Relaxed structures from a DFT study of Ga on As's site at the Ga core of the 30° Shockley partial in GaAs (F-43m)

They can include metastable forms and reference structures, such as a clean host or a free molecule. Learned potentials proposed many of the starting structures, and made any amorphous part.

The defect in the dipole's cell (As287Ga289), relaxed in r2SCAN:
576
Lattice="21.4436 -19.6645 0.9696 20.3312 19.6645 -0.8532 0 0 16.0337" pbc="T T T"
As 12.513 9.373 -0.332
Ga 28.724 10.224 -0.284
As 17.197 6.13 -0.178
As 24.149 6.126 -0.151
Ga 26.453 6.944 -0.203
As 19.491 9.394 -0.156
As 26.425 9.393 -0.206
Ga 14.84 10.206 -0.217
Ga 21.806 10.208 -0.152
As 14.871 12.665 -0.186
Ga 17.26 3.68 -0.116
Ga 24.212 3.675 -0.099
Ga 19.516 6.942 -0.148
As 21.81 12.662 -0.113
Ga 17.201 13.481 -0.115
Ga 24.118 13.48 -0.144
As 24.144 15.933 -0.067
Ga 22.016 0.401 0.043
As 17.305 15.934 -0.002
Ga 19.619 16.777 0.007
As 12.969 -0.459 0.143
Ga 15.214 0.41 0.053
Ga 26.82 -2.852 0.234
As 31.666 -3.585 0.293
Ga 12.986 -2.92 0.289
Ga 10.731 -6.307 0.473
Ga 31.649 -6.067 0.48
As 10.758 -3.898 0.479
As 8.394 -7.008 0.599
Ga 6.105 -2.901 0.726
Ga 34.018 -2.826 0.859
As 6.145 -0.428 0.865
Ga 3.908 0.443 0.973
As 41.239 -0.422 1.112
Ga 38.949 0.413 1.172
As 4.223 2.886 1.208
As 34.181 -0.374 1.282
Ga 6.584 3.688 1.27
As 6.64 6.145 1.37
Ga 34.493 3.752 1.512
As 34.527 6.193 1.54
Ga 8.985 6.932 1.558
Ga 11.336 10.252 1.624
As 11.429 2.805 1.686
As 32.194 2.994 1.671
As 13.698 6.116 1.735
Ga 29.908 6.997 1.672
As 29.892 9.435 1.696
As 9.585 -0.624 1.767
Ga 13.747 3.664 1.805
As 27.617 6.148 1.794
Ga 16.022 6.94 1.814
As 16.009 9.395 1.8
As 22.963 9.39 1.847
Ga 25.27 10.207 1.806
As 25.266 12.656 1.84
As 30.052 -0.408 1.929
As 18.43 2.855 1.911
As 25.376 2.862 1.908
Ga 20.741 3.672 1.918
Ga 27.67 3.696 1.851
As 20.679 6.123 1.864
Ga 22.99 6.939 1.854
Ga 18.333 10.209 1.85
As 18.35 12.664 1.892
Ga 20.668 13.485 1.905
As 23.209 -0.419 2.044
Ga 25.506 0.409 2.001
As 20.733 15.94 2.001
Ga 23.042 16.776 1.972
As 16.274 -0.42 2.113
Ga 11.767 0.393 2.078
Ga 18.569 0.407 2.067
As 18.737 -16.787 2.217
Ga 21.047 -15.957 2.182
As 21.028 -3.688 2.191
Ga 16.403 -2.872 2.215
Ga 23.335 -2.87 2.19
Ga 30.39 -2.831 2.244
As 21.109 -13.502 2.255
Ga 16.499 -12.67 2.316
Ga 23.429 -12.684 2.264
As 16.502 -10.22 2.338
As 23.452 -10.228 2.29
Ga 18.81 -9.408 2.293
Ga 25.777 -9.415 2.33
As 18.787 -6.956 2.275
As 25.77 -6.957 2.301
Ga 21.098 -6.14 2.256
As 14.113 -3.707 2.308
As 28.056 -3.678 2.256
Ga 14.155 -6.16 2.354
Ga 28.098 -6.136 2.36
Ga 9.559 -3.012 2.411
Ga 32.184 0.649 2.359
As 30.454 -10.255 2.482
Ga 11.876 -9.441 2.47
As 11.861 -6.999 2.499
As 32.801 -6.934 2.538
Ga 7.237 -6.202 2.619
As 7.256 -3.758 2.674
Ga 35.145 -6.153 2.769
Ga 7.499 0.415 2.75
As 35.199 -3.694 2.861
Ga 37.558 -2.893 2.953
As 2.842 -0.424 2.984
Ga 0.558 0.421 3.046
As 37.798 -0.437 3.156
Ga 35.513 0.361 3.249
As 7.799 2.828 3.262
As 35.62 2.853 3.464
Ga 10.172 3.586 3.61
As 10.167 6.071 3.596
Ga 33.379 6.99 3.564
Ga 31.085 3.846 3.683
As 31.05 6.261 3.679
Ga 12.496 6.929 3.706
As 12.498 9.405 3.658
Ga 28.738 10.223 3.721
As 14.931 2.843 3.849
As 28.84 2.863 3.832
As 17.194 6.12 3.832
Ga 26.458 6.962 3.798
As 26.43 9.409 3.8
Ga 14.831 10.219 3.788
As 14.85 12.682 3.822
As 21.911 2.856 3.931
Ga 17.253 3.668 3.897
Ga 24.211 3.677 3.903
As 24.156 6.129 3.854
Ga 19.514 6.936 3.863
As 19.496 9.39 3.853
Ga 21.812 10.209 3.857
As 21.825 12.665 3.894
Ga 17.184 13.487 3.895
Ga 24.136 13.488 3.863
As 24.197 15.946 3.94
As 26.625 -0.42 4.042
Ga 22.049 0.406 4.035
Ga 28.913 0.378 3.952
As 17.238 15.943 3.994
Ga 19.568 16.774 4.009
As 19.758 -0.419 4.061
Ga 15.056 0.402 4.088
As 22.189 -16.782 4.18
Ga 17.581 -15.965 4.237
Ga 24.517 -15.952 4.189
As 17.566 -3.694 4.217
As 24.528 -3.693 4.208
Ga 19.862 -2.87 4.18
Ga 26.849 -2.864 4.224
As 12.732 -0.44 4.2
As 17.641 -13.506 4.303
As 24.587 -13.497 4.271
Ga 19.951 -12.685 4.267
Ga 26.919 -12.685 4.334
As 19.966 -10.228 4.294
Ga 22.282 -9.413 4.29
As 15.326 -6.966 4.343
As 22.265 -6.958 4.269
Ga 17.628 -6.145 4.28
Ga 24.586 -6.147 4.288
Ga 12.939 -2.887 4.301
As 13.049 -10.24 4.441
As 26.953 -10.223 4.35
Ga 15.348 -9.414 4.354
As 29.302 -6.932 4.399
As 31.668 -3.584 4.382
Ga 29.289 -9.407 4.458
Ga 10.672 -6.143 4.49
Ga 31.636 -6.07 4.504
As 10.638 -3.664 4.503
As 8.386 -6.994 4.608
Ga 6.18 -2.902 4.728
As 6.423 -0.438 4.822
Ga 32.262 0.65 4.845
Ga 34.05 -2.848 4.873
Ga 4.097 0.417 4.944
As 41.159 -0.425 5.137
Ga 38.87 0.412 5.212
As 4.253 2.874 5.207
As 34.381 -0.432 5.283
Ga 6.6 3.677 5.264
As 6.65 6.138 5.367
Ga 34.513 3.751 5.486
As 34.534 6.192 5.546
As 32.228 2.973 5.633
Ga 8.991 6.927 5.56
Ga 11.333 10.254 5.635
As 11.387 2.782 5.715
As 13.683 6.101 5.734
Ga 29.904 7.004 5.709
As 29.89 9.441 5.717
Ga 13.726 3.641 5.815
Ga 27.659 3.702 5.804
As 27.612 6.153 5.792
Ga 16.012 6.933 5.818
As 16.003 9.391 5.799
Ga 25.269 10.202 5.818
As 30.237 -0.341 5.936
As 18.436 2.854 5.917
As 25.368 2.861 5.91
Ga 20.745 3.672 5.926
As 20.682 6.122 5.872
Ga 22.992 6.937 5.859
As 22.962 9.388 5.856
Ga 18.329 10.205 5.852
As 25.261 12.65 5.856
As 18.35 12.661 5.888
Ga 20.669 13.485 5.904
Ga 18.588 0.407 6.038
Ga 25.466 0.408 6.024
As 20.732 15.941 5.981
Ga 23.044 16.781 5.956
As 16.3 -0.427 6.061
As 23.18 -0.422 6.064
As 18.718 -16.788 6.227
Ga 21.034 -15.957 6.193
As 21.023 -3.691 6.195
Ga 16.404 -2.877 6.21
Ga 23.327 -2.872 6.178
As 21.102 -13.501 6.265
Ga 16.504 -12.668 6.321
Ga 23.422 -12.679 6.274
As 23.45 -10.223 6.298
Ga 18.811 -9.408 6.303
Ga 25.778 -9.412 6.343
As 18.785 -6.956 6.288
As 25.774 -6.951 6.31
Ga 14.16 -6.164 6.348
Ga 21.095 -6.143 6.266
As 14.115 -3.713 6.287
As 28.061 -3.664 6.275
Ga 30.383 -2.776 6.284
Ga 11.626 0.382 6.274
As 16.503 -10.219 6.35
Ga 11.876 -9.444 6.444
As 11.864 -7.004 6.44
Ga 28.103 -6.13 6.374
As 30.455 -10.261 6.49
As 32.79 -6.929 6.56
Ga 7.231 -6.214 6.638
Ga 9.527 -3.01 6.63
As 7.232 -3.775 6.722
Ga 35.136 -6.151 6.797
As 35.168 -3.69 6.912
As 2.877 -0.417 6.919
Ga 37.53 -2.881 6.979
Ga 0.586 0.42 6.999
Ga 7.354 0.434 6.951
As 37.712 -0.419 7.214
As 9.518 -0.617 7.259
Ga 35.419 0.446 7.337
As 7.76 2.851 7.291
As 35.601 2.903 7.483
Ga 10.15 3.6 7.633
As 10.158 6.077 7.607
Ga 33.373 6.996 7.569
Ga 31.091 3.728 7.672
As 31.071 6.181 7.678
Ga 12.496 6.916 7.706
As 12.506 9.383 7.653
Ga 28.724 10.223 7.733
Ga 28.954 0.501 7.849
As 28.798 2.93 7.82
As 17.197 6.13 7.838
Ga 26.453 6.944 7.808
As 26.426 9.393 7.809
Ga 14.835 10.211 7.792
As 14.864 12.672 7.827
As 14.949 2.847 7.853
As 21.908 2.852 7.942
Ga 17.26 3.68 7.9
Ga 24.21 3.675 7.911
As 24.149 6.125 7.864
Ga 19.516 6.941 7.869
As 19.491 9.393 7.86
Ga 21.807 10.208 7.864
As 21.81 12.661 7.902
Ga 17.196 13.485 7.894
Ga 24.118 13.479 7.872
As 24.145 15.933 7.947
As 26.677 -0.4 8.014
As 17.276 15.94 7.978
Ga 19.6 16.776 8.002
As 19.716 -0.418 8.078
Ga 15.214 0.41 8.07
Ga 22.014 0.401 8.052
As 22.196 -16.784 8.177
Ga 24.524 -15.957 8.186
As 17.553 -3.69 8.226
As 24.49 -3.694 8.205
Ga 19.854 -2.868 8.188
Ga 26.785 -2.852 8.195
As 12.969 -0.459 8.161
Ga 17.581 -15.96 8.252
As 17.638 -13.503 8.313
As 24.588 -13.502 8.271
Ga 19.949 -12.685 8.278
Ga 26.923 -12.7 8.336
As 19.966 -10.229 8.303
Ga 22.281 -9.414 8.3
As 22.266 -6.959 8.277
Ga 24.587 -6.151 8.297
Ga 17.617 -6.143 8.29
Ga 12.987 -2.92 8.307
As 13.028 -10.22 8.449
As 26.95 -10.236 8.359
Ga 15.337 -9.413 8.363
As 15.311 -6.962 8.354
As 29.292 -6.95 8.411
Ga 29.287 -9.428 8.471
Ga 10.731 -6.307 8.49
As 10.759 -3.898 8.498
As 31.678 -3.609 8.455
As 8.394 -7.008 8.617
Ga 31.625 -6.113 8.551
Ga 6.106 -2.901 8.742
As 6.144 -0.428 8.88
Ga 34.059 -2.795 8.951
Ga 3.906 0.441 8.988
As 41.23 -0.425 9.123
Ga 38.94 0.411 9.19
As 4.221 2.882 9.225
As 34.19 -0.356 9.315
Ga 6.582 3.683 9.286
As 6.637 6.138 9.388
Ga 34.49 3.75 9.524
As 34.525 6.191 9.554
Ga 8.983 6.921 9.576
Ga 11.345 10.216 9.631
As 11.428 2.806 9.702
As 32.191 2.988 9.692
As 13.693 6.121 9.741
Ga 29.91 6.997 9.689
As 29.892 9.435 9.713
As 9.585 -0.624 9.785
Ga 13.745 3.668 9.816
As 27.616 6.151 9.804
Ga 16.019 6.943 9.827
As 16.005 9.398 9.81
Ga 25.27 10.204 9.824
Ga 30.025 -2.664 9.9
As 29.998 -0.279 9.935
As 18.431 2.855 9.928
As 25.372 2.864 9.919
Ga 20.742 3.672 9.935
Ga 27.663 3.702 9.857
As 20.679 6.123 9.881
Ga 22.99 6.938 9.87
As 22.962 9.39 9.864
Ga 18.328 10.213 9.862
As 18.346 12.668 9.902
As 25.265 12.655 9.857
Ga 20.665 13.487 9.917
Ga 25.496 0.414 10.009
As 20.723 15.942 10.001
Ga 23.034 16.774 9.981
As 16.275 -0.419 10.13
As 23.202 -0.418 10.055
Ga 11.767 0.394 10.094
Ga 18.571 0.407 10.084
As 18.733 -16.789 10.23
Ga 21.044 -15.96 10.197
As 21.023 -3.689 10.201
Ga 16.406 -2.871 10.233
Ga 23.326 -2.868 10.198
As 21.105 -13.505 10.271
Ga 16.499 -12.671 10.332
Ga 23.424 -12.69 10.28
As 23.444 -10.234 10.307
Ga 18.809 -9.409 10.309
As 18.786 -6.957 10.291
As 25.759 -6.967 10.323
Ga 21.096 -6.142 10.273
As 14.115 -3.707 10.325
As 27.912 -3.719 10.278
As 16.501 -10.221 10.354
Ga 25.769 -9.427 10.352
Ga 14.156 -6.16 10.371
Ga 28.099 -6.192 10.401
Ga 9.559 -3.012 10.428
Ga 32.201 0.645 10.407
As 30.453 -10.272 10.505
Ga 11.877 -9.442 10.487
As 11.862 -7 10.516
As 32.815 -6.992 10.561
Ga 7.236 -6.202 10.636
As 7.255 -3.758 10.691
Ga 35.144 -6.149 10.791
Ga 7.497 0.413 10.767
As 35.239 -3.691 10.918
Ga 37.578 -2.895 10.962
As 2.838 -0.426 10.998
Ga 0.553 0.417 11.06
As 37.803 -0.438 11.178
Ga 35.529 0.385 11.289
As 7.798 2.825 11.279
As 35.624 2.871 11.478
Ga 10.171 3.584 11.628
As 10.167 6.066 11.615
Ga 33.381 6.99 11.581
Ga 31.089 3.848 11.706
As 31.051 6.262 11.697
Ga 12.499 6.92 11.721
As 12.502 9.387 11.677
Ga 28.737 10.224 11.738
As 28.826 2.903 11.848
As 17.191 6.123 11.847
Ga 26.46 6.956 11.818
As 26.431 9.405 11.818
Ga 14.83 10.215 11.803
As 14.858 12.676 11.837
As 14.928 2.849 11.864
As 21.913 2.855 11.949
Ga 17.252 3.67 11.913
Ga 24.213 3.676 11.923
As 24.157 6.128 11.872
Ga 19.512 6.938 11.879
As 19.492 9.393 11.868
Ga 21.808 10.211 11.873
As 21.821 12.667 11.909
Ga 17.187 13.489 11.91
Ga 24.133 13.488 11.879
Ga 28.864 0.442 12.002
As 17.259 15.945 12.009
As 24.188 15.946 11.953
Ga 19.579 16.771 12.021
As 19.76 -0.419 12.079
As 26.599 -0.405 12.059
Ga 15.056 0.406 12.105
Ga 22.051 0.405 12.056
As 22.184 -16.787 12.195
Ga 24.511 -15.96 12.205
As 17.571 -3.693 12.234
As 24.487 -3.697 12.224
Ga 19.868 -2.87 12.2
As 12.732 -0.438 12.217
Ga 17.586 -15.959 12.253
As 17.642 -13.502 12.32
As 24.578 -13.508 12.288
Ga 19.951 -12.684 12.285
As 19.964 -10.228 12.311
Ga 22.279 -9.415 12.308
As 22.26 -6.96 12.287
Ga 24.58 -6.152 12.314
Ga 17.629 -6.145 12.297
Ga 12.94 -2.886 12.318
Ga 26.779 -2.843 12.283
Ga 26.908 -12.701 12.351
As 26.938 -10.246 12.369
Ga 15.349 -9.414 12.371
As 15.327 -6.966 12.36
As 29.305 -6.978 12.425
As 13.05 -10.24 12.458
Ga 29.269 -9.434 12.479
Ga 10.672 -6.143 12.507
Ga 31.654 -6.141 12.529
As 10.638 -3.664 12.521
As 8.385 -6.993 12.625
Ga 6.174 -2.903 12.744
As 6.42 -0.44 12.838
Ga 31.941 -3.792 12.872
Ga 32.27 0.63 12.894
Ga 34.14 -2.835 12.983
Ga 4.094 0.415 12.96
As 41.164 -0.427 13.155
Ga 38.878 0.413 13.234
As 4.25 2.871 13.223
As 34.417 -0.403 13.321
Ga 6.597 3.673 13.281
As 6.647 6.132 13.384
Ga 34.515 3.753 13.507
As 34.535 6.194 13.565
Ga 8.988 6.924 13.579
As 11.386 2.782 13.734
As 32.231 2.969 13.651
Ga 29.904 7.006 13.728
As 29.89 9.442 13.733
Ga 11.352 10.209 13.677
Ga 13.725 3.644 13.835
Ga 27.66 3.701 13.848
As 13.681 6.104 13.758
As 27.613 6.152 13.817
Ga 16.011 6.932 13.837
As 16.002 9.39 13.817
Ga 25.268 10.201 13.834
As 30.191 -0.269 13.947
As 18.436 2.856 13.934
As 25.368 2.864 13.934
Ga 20.746 3.672 13.944
As 20.681 6.123 13.888
Ga 22.992 6.937 13.876
As 22.961 9.388 13.872
Ga 18.327 10.207 13.87
As 25.259 12.649 13.872
As 18.35 12.662 13.907
Ga 20.668 13.486 13.923
As 20.731 15.942 14.004
Ga 23.042 16.78 13.976
Ga 30.248 -2.696 14.116
As 16.3 -0.425 14.077
As 23.181 -0.422 14.088
Ga 18.589 0.407 14.057
Ga 25.465 0.412 14.063
As 18.72 -16.786 14.244
Ga 21.034 -15.957 14.21
As 21.024 -3.69 14.22
Ga 16.407 -2.876 14.227
Ga 23.329 -2.872 14.22
As 21.102 -13.501 14.282
Ga 16.505 -12.667 14.34
Ga 23.421 -12.68 14.291
As 23.447 -10.224 14.316
Ga 18.811 -9.407 14.322
As 18.784 -6.955 14.306
As 25.775 -6.951 14.329
Ga 21.095 -6.143 14.287
As 14.117 -3.712 14.303
As 27.992 -3.655 14.293
Ga 11.625 0.382 14.291
As 16.503 -10.218 14.368
Ga 25.773 -9.412 14.359
Ga 14.161 -6.164 14.365
Ga 28.108 -6.125 14.38
As 30.458 -10.27 14.509
Ga 11.877 -9.445 14.461
As 11.865 -7.004 14.456
As 32.822 -7.007 14.588
Ga 9.525 -3.01 14.645
Ga 7.23 -6.214 14.655
As 7.228 -3.775 14.737
Ga 35.146 -6.158 14.813
As 2.879 -0.417 14.938
As 35.295 -3.699 14.96
Ga 37.604 -2.882 15.028
Ga 0.59 0.421 15.017
Ga 7.352 0.433 14.968
As 37.727 -0.415 15.238
As 9.517 -0.617 15.275
As 7.76 2.851 15.308
Ga 35.435 0.465 15.365
As 35.61 2.917 15.508
As 10.158 6.076 15.627
Ga 33.373 6.995 15.587
Ga 10.149 3.6 15.652
Ga 31.088 3.728 15.688
As 31.071 6.181 15.695
Ga 12.498 6.91 15.743
Ga 28.973 0.473 15.935
As 14.949 2.847 15.872
As 28.804 2.913 15.861
As 26.684 -0.403 16.045
As 21.909 2.852 15.961
As 19.717 -0.417 16.097
As 22.196 -16.783 16.195
Ga 24.524 -15.955 16.203
As 17.554 -3.689 16.245
As 24.511 -3.686 16.244
Ga 19.856 -2.868 16.211
Ga 17.588 -15.953 16.272
As 17.642 -13.497 16.332
As 24.59 -13.5 16.288
Ga 19.952 -12.681 16.296
As 19.969 -10.226 16.321
Ga 22.283 -9.411 16.318
As 22.269 -6.956 16.295
Ga 17.617 -6.142 16.308
Ga 24.588 -6.142 16.315
Ga 26.924 -12.694 16.351
As 26.955 -10.23 16.372
Ga 15.337 -9.413 16.38
As 15.311 -6.961 16.371
As 29.307 -6.929 16.42
As 13.028 -10.22 16.467
Ga 29.29 -9.406 16.477
